Relaxed surfaces of NaCu2PSe4 (I-42m)

Miller indices refer to the conventional cell with roughly a = 6.0 Å, c = 9.8 Å. A slab's termination, or an adsorbate's site, needn't be the most stable one. Unless it was free, the lattice is the bulk crystal's, which may come from another functional.

A (101) slab (12 Cu, 6 Na, 6 P and 24 Se atoms), relaxed in r2SCAN with the first 22 atoms held:
48
Lattice="6.0985 0 0 0 11.3876 0 0 0 30.2708" pbc="T T F"
Se 4.819 4.494 11.774
Se 1.77 10.188 11.774
Na 3.049 2.428 12.56
Na 0 8.122 12.56
Se 4.819 0.362 13.346
Se 1.77 6.056 13.346
Cu 0 4.458 13.848
Cu 3.049 10.152 13.848
Se 1.279 2.598 14.764
Se 4.329 8.292 14.764
P 0 0.795 15.135
P 3.049 6.489 15.135
Se 4.329 4.686 15.507
Se 1.279 10.379 15.507
Cu 3.049 2.825 16.423
Cu 0 8.519 16.423
Se 4.819 1.228 16.925
Se 1.77 6.922 16.925
Na 0 4.856 17.711
Na 3.049 10.55 17.711
Se 1.77 2.79 18.496
Se 4.819 8.484 18.496
Na 0.533 0.797 7.97
Se 4.753 3.607 8.22
Se 1.613 9.402 8.235
Cu 0.257 7.752 9.301
Cu 3.318 2.148 9.392
Se 1.393 5.694 9.417
Se 4.356 0.038 9.527
P 6.05 4.062 9.938
P 2.978 9.681 9.942
Se 4.247 7.847 10.307
Se 1.223 2.205 10.404
Cu 2.95 5.976 11.233
Cu 6.026 0.293 11.262
Cu 6.026 1.297 19.009
Cu 2.95 7.002 19.038
Se 1.223 10.773 19.867
Se 4.247 5.131 19.963
P 2.978 3.296 20.329
P 6.05 8.916 20.333
Se 4.356 1.552 20.744
Se 1.393 7.283 20.853
Cu 3.318 10.83 20.878
Cu 0.257 5.225 20.97
Se 1.613 3.575 22.035
Se 4.753 9.371 22.05
Na 0.533 0.793 22.301

A (101) slab (6 Cu, 3 Na, 3 P and 12 Se atoms), relaxed in r2SCAN with the first 10 atoms held:
24
Lattice="6.0985 0 0 -3.0492 5.6938 0 0 0 29.485" pbc="T T F"
Se -1.279 4.494 11.774
Na 3.049 2.428 12.56
Se 4.819 0.362 13.346
Cu 0 4.458 13.848
Se 1.279 2.598 14.764
P 0 0.795 15.135
Se -1.77 4.686 15.507
Cu 3.049 2.825 16.423
Se 4.819 1.228 16.925
Na 0 4.856 17.711
Na 0.648 0.621 8
Se -1.343 3.597 8.083
Cu 3.312 2.177 9.295
Se 4.395 0.089 9.502
P -0.062 4.043 9.92
Se 1.241 2.186 10.339
Cu -0.047 0.296 11.3
Se 1.81 2.77 18.456
Cu -0.07 1.311 19.07
Se -1.826 5.111 19.897
P 3.003 3.261 20.327
Se 4.434 1.59 20.815
Cu 0.289 5.205 20.92
Se 1.597 3.546 21.948

A (001) slab (6 Cu, 3 Na, 3 P and 12 Se atoms), relaxed in r2SCAN:
24
Lattice="6.0985 0 0 0 6.0985 0 0 0 29.2455" pbc="T T F"
Se 1.836 1.748 8.455
Cu 0 3.049 8.512
Se 4.263 4.351 8.455
P 3.049 3.049 9.79
Na 0 0 9.902
Se 4.316 1.783 11.151
Se 1.783 4.316 11.151
Cu 3.049 0 12.218
Cu 0 3.049 12.196
Se 1.277 1.279 13.297
Se 4.821 4.82 13.297
P 0 0 14.623
Na 3.049 3.049 14.623
Se 4.821 1.279 15.949
Se 1.277 4.82 15.949
Cu 3.049 0 17.028
Cu 0 3.049 17.049
Se 1.783 1.783 18.094
Se 4.316 4.316 18.094
Na 0 0 19.343
P 3.049 3.049 19.455
Cu 0 3.049 20.734
Se 4.263 1.748 20.791
Se 1.836 4.351 20.791

A (112) slab (8 Cu, 4 Na, 4 P and 16 Se atoms), relaxed in r2SCAN with the first 12 atoms held:
32
Lattice="6.4589 0 0 0 8.6246 0 0 0 27.5659" pbc="T T F"
Na 0.701 0 12.851
Cu 3.93 2.156 12.851
P 0.701 4.312 12.851
Cu 3.93 6.468 12.851
Se 4.966 4.312 13.314
Se 1.686 2.503 13.735
Se 1.686 6.121 13.735
Se 4.503 0 13.831
P 4.281 0 16.062
Cu 1.051 2.156 16.062
Na 4.281 4.312 16.062
Cu 1.051 6.468 16.062
Se 4.064 0 7.424
Na 3.687 4.312 9.28
P 3.587 0 9.454
Se 1.315 0 9.916
Cu 0.245 2.046 10.263
Cu 0.245 6.578 10.263
Se 4.386 1.86 10.537
Se 4.386 6.765 10.537
Se 1.017 4.312 10.607
Se 2.09 0 16.506
Se 5.316 1.793 17.011
Se 1.521 4.312 17.015
Se 5.316 6.832 17.011
Cu 4.391 2.77 18.928
Cu 4.391 5.855 18.928
Na 0.746 0 19.05
P 1.392 4.312 19.267
Se 2.321 2.454 20.013
Se 2.321 6.171 20.013
Se 5.727 4.312 20.056
